Relaxed structures from a DFT study of the Mo vacancy on Mo/Si-terminated A15 Mo3Si(100)

They can include metastable forms and reference structures, such as a clean host or a free molecule. Learned potentials proposed many of the starting structures, and made any amorphous part.

A slab (Mo95Si32), relaxed in r2SCAN with the first 40 atoms held:
127
Lattice="9.7678 -9.7678 0 9.7678 9.7678 0 0 0 24" pbc="T T F"
Mo 9.768 -7.326 6.5
Mo 4.884 -2.442 6.5
Mo 9.768 -2.442 6.5
Mo 14.652 -2.442 6.5
Mo 4.884 2.442 6.5
Mo 9.768 2.442 6.5
Mo 14.652 2.442 6.5
Mo 9.768 7.326 6.5
Si 7.326 -7.326 7.721
Mo 6.105 -4.884 7.721
Mo 8.547 -4.884 7.721
Mo 10.989 -4.884 7.721
Mo 13.431 -4.884 7.721
Si 2.442 -2.442 7.721
Si 7.326 -2.442 7.721
Si 12.21 -2.442 7.721
Mo 1.221 0 7.721
Mo 3.663 0 7.721
Mo 6.105 0 7.721
Mo 8.547 0 7.721
Mo 10.989 0 7.721
Mo 13.431 0 7.721
Mo 15.873 0 7.721
Mo 18.315 0 7.721
Si 2.442 2.442 7.721
Si 7.326 2.442 7.721
Si 12.21 2.442 7.721
Mo 6.105 4.884 7.721
Mo 8.547 4.884 7.721
Mo 10.989 4.884 7.721
Mo 13.431 4.884 7.721
Si 7.326 7.326 7.721
Mo 9.768 -7.326 8.942
Mo 4.884 -2.442 8.942
Mo 9.768 -2.442 8.942
Mo 14.652 -2.442 8.942
Mo 4.884 2.442 8.942
Mo 9.768 2.442 8.942
Mo 14.652 2.442 8.942
Mo 9.768 7.326 8.942
Si 9.763 -9.764 10.107
Mo 7.326 -6.112 10.107
Mo 12.21 -6.112 10.126
Si 4.884 -4.883 10.113
Si 9.763 -4.884 10.108
Mo 7.325 -3.659 10.106
Mo 12.21 -3.664 10.103
Mo 2.442 -1.221 10.126
Mo 7.333 -1.226 10.103
Mo 12.21 -1.228 10.11
Mo 17.087 -1.227 10.103
Si 4.889 0.003 10.107
Si 9.772 -0.001 10.113
Si 14.647 -0.001 10.113
Mo 2.442 1.224 10.101
Mo 7.333 1.225 10.105
Mo 12.21 1.224 10.108
Mo 17.087 1.225 10.105
Mo 7.326 3.656 10.107
Mo 12.21 3.661 10.112
Si 4.888 4.884 10.108
Si 9.767 4.885 10.113
Mo 7.326 6.108 10.106
Mo 12.21 6.108 10.11
Mo 9.773 -7.332 11.453
Mo 9.776 -2.451 11.459
Mo 14.643 -2.451 11.459
Mo 4.88 -2.437 11.454
Mo 4.879 2.436 11.453
Mo 9.775 2.447 11.456
Mo 14.645 2.447 11.456
Mo 9.772 7.331 11.454
Mo 6.094 -4.886 12.523
Mo 8.558 -4.892 12.522
Mo 10.982 -4.905 12.52
Mo 13.438 -4.905 12.52
Si 12.21 -2.451 12.537
Si 2.442 -2.44 12.549
Si 7.336 -2.448 12.518
Si 17.083 -2.448 12.518
Mo 1.205 -0.015 12.519
Mo 3.679 -0.014 12.519
Mo 6.113 -0.002 12.509
Mo 8.566 -0.006 12.518
Mo 10.985 0 12.521
Mo 13.435 0 12.521
Mo 15.854 -0.006 12.518
Mo 18.307 -0.002 12.509
Si 7.334 2.433 12.522
Si 17.086 2.433 12.522
Si 12.21 2.451 12.531
Mo 6.094 4.876 12.522
Mo 8.557 4.882 12.523
Mo 10.982 4.9 12.529
Mo 13.438 4.9 12.529
Si 2.442 2.39 12.558
Mo 9.796 -7.325 13.972
Mo 9.784 -2.459 13.988
Mo 14.636 -2.459 13.988
Mo 4.903 -2.431 13.975
Mo 4.856 2.443 13.972
Mo 9.775 2.452 13.979
Mo 14.645 2.452 13.979
Mo 9.748 7.337 13.975
Mo 2.442 -0.949 14.695
Mo 7.344 -6.098 14.79
Mo 12.21 -6.101 14.762
Mo 7.326 -3.69 14.798
Mo 12.21 -3.729 14.812
Mo 7.348 -1.219 14.795
Mo 12.21 -1.214 14.812
Mo 17.071 -1.219 14.795
Mo 7.332 1.199 14.797
Mo 12.21 1.226 14.802
Mo 17.087 1.199 14.797
Mo 7.308 3.669 14.79
Mo 12.21 3.711 14.811
Mo 7.326 6.077 14.798
Mo 12.21 6.177 14.802
Si 9.762 -4.9 14.949
Si 4.95 -0.015 14.901
Si 9.783 -0.001 14.942
Si 14.637 -0.001 14.942
Si 19.47 -0.015 14.901
Si 4.89 4.868 14.949
Si 4.872 -4.866 14.953
Si 9.78 4.901 14.953

A slab (Mo95Si32), relaxed in r2SCAN with the first 40 atoms held:
127
Lattice="9.7678 -9.7678 0 9.7678 9.7678 0 0 0 24" pbc="T T F"
Mo 9.768 -7.326 6.5
Mo 4.884 -2.442 6.5
Mo 9.768 -2.442 6.5
Mo 14.652 -2.442 6.5
Mo 4.884 2.442 6.5
Mo 9.768 2.442 6.5
Mo 14.652 2.442 6.5
Mo 9.768 7.326 6.5
Si 7.326 -7.326 7.721
Mo 6.105 -4.884 7.721
Mo 8.547 -4.884 7.721
Mo 10.989 -4.884 7.721
Mo 13.431 -4.884 7.721
Si 2.442 -2.442 7.721
Si 7.326 -2.442 7.721
Si 12.21 -2.442 7.721
Mo 1.221 0 7.721
Mo 3.663 0 7.721
Mo 6.105 0 7.721
Mo 8.547 0 7.721
Mo 10.989 0 7.721
Mo 13.431 0 7.721
Mo 15.873 0 7.721
Mo 18.315 0 7.721
Si 2.442 2.442 7.721
Si 7.326 2.442 7.721
Si 12.21 2.442 7.721
Mo 6.105 4.884 7.721
Mo 8.547 4.884 7.721
Mo 10.989 4.884 7.721
Mo 13.431 4.884 7.721
Si 7.326 7.326 7.721
Mo 9.768 -7.326 8.942
Mo 4.884 -2.442 8.942
Mo 9.768 -2.442 8.942
Mo 14.652 -2.442 8.942
Mo 4.884 2.442 8.942
Mo 9.768 2.442 8.942
Mo 14.652 2.442 8.942
Mo 9.768 7.326 8.942
Si 9.768 -9.746 10.108
Mo 7.32 -6.107 10.104
Mo 12.216 -6.107 10.104
Si 4.883 -4.88 10.108
Si 9.768 -4.905 10.108
Si 14.653 -4.88 10.108
Mo 7.329 -3.658 10.102
Mo 12.207 -3.658 10.102
Mo 2.439 -1.226 10.102
Mo 7.33 -1.225 10.108
Mo 12.206 -1.225 10.108
Mo 17.097 -1.226 10.102
Si 4.885 -0.004 10.108
Si 9.768 0.005 10.112
Si 14.651 -0.004 10.108
Mo 2.448 1.223 10.104
Mo 7.324 1.224 10.107
Mo 12.211 1.224 10.107
Mo 17.087 1.223 10.104
Mo 7.324 3.66 10.107
Mo 12.211 3.66 10.107
Si 9.768 4.879 10.112
Mo 7.33 6.109 10.108
Mo 12.206 6.109 10.108
Mo 9.768 -2.435 11.446
Mo 4.886 2.442 11.447
Mo 14.65 2.442 11.447
Mo 9.768 7.319 11.446
Mo 9.768 -7.326 11.526
Mo 4.884 -2.442 11.454
Mo 14.652 -2.442 11.454
Mo 9.768 2.442 11.456
Si 7.335 -7.326 12.515
Si 12.2 -7.326 12.515
Mo 6.093 -4.885 12.507
Mo 8.557 -4.894 12.507
Mo 10.979 -4.894 12.507
Mo 13.443 -4.885 12.507
Si 2.439 -2.44 12.526
Si 7.329 -2.444 12.526
Si 12.207 -2.444 12.526
Mo 1.211 0.011 12.507
Mo 3.675 0.001 12.507
Mo 6.098 -0.002 12.521
Mo 8.556 0.005 12.521
Mo 10.98 0.005 12.521
Mo 13.438 -0.002 12.521
Mo 15.861 0.001 12.507
Mo 18.325 0.01 12.507
Si 7.325 2.442 12.527
Si 12.211 2.442 12.527
Mo 6.098 4.886 12.521
Mo 8.556 4.879 12.521
Mo 10.98 4.879 12.521
Mo 13.438 4.886 12.521
Si 7.329 7.328 12.526
Mo 4.884 -2.442 13.983
Mo 9.768 -2.439 13.968
Mo 14.652 -2.442 13.983
Mo 4.88 2.442 13.957
Mo 9.768 2.442 13.981
Mo 14.655 2.442 13.957
Mo 9.768 7.324 13.968
Mo 7.332 -6.09 14.77
Mo 12.205 -6.09 14.77
Mo 7.343 -3.677 14.789
Mo 12.192 -3.677 14.789
Mo 2.425 -1.207 14.789
Mo 7.315 -1.205 14.804
Mo 12.221 -1.205 14.804
Mo 17.111 -1.207 14.789
Mo 2.437 1.206 14.77
Mo 7.319 1.204 14.801
Mo 12.217 1.204 14.801
Mo 17.099 1.206 14.77
Mo 7.319 3.68 14.801
Mo 12.217 3.68 14.801
Mo 7.315 6.089 14.804
Mo 12.221 6.089 14.804
Si 4.915 -4.893 14.935
Si 9.768 -4.88 14.909
Si 14.621 -4.893 14.935
Si 4.853 0.009 14.935
Si 9.768 0.002 14.943
Si 14.682 0.009 14.935
Si 9.768 4.882 14.944
Si 9.768 9.765 14.908
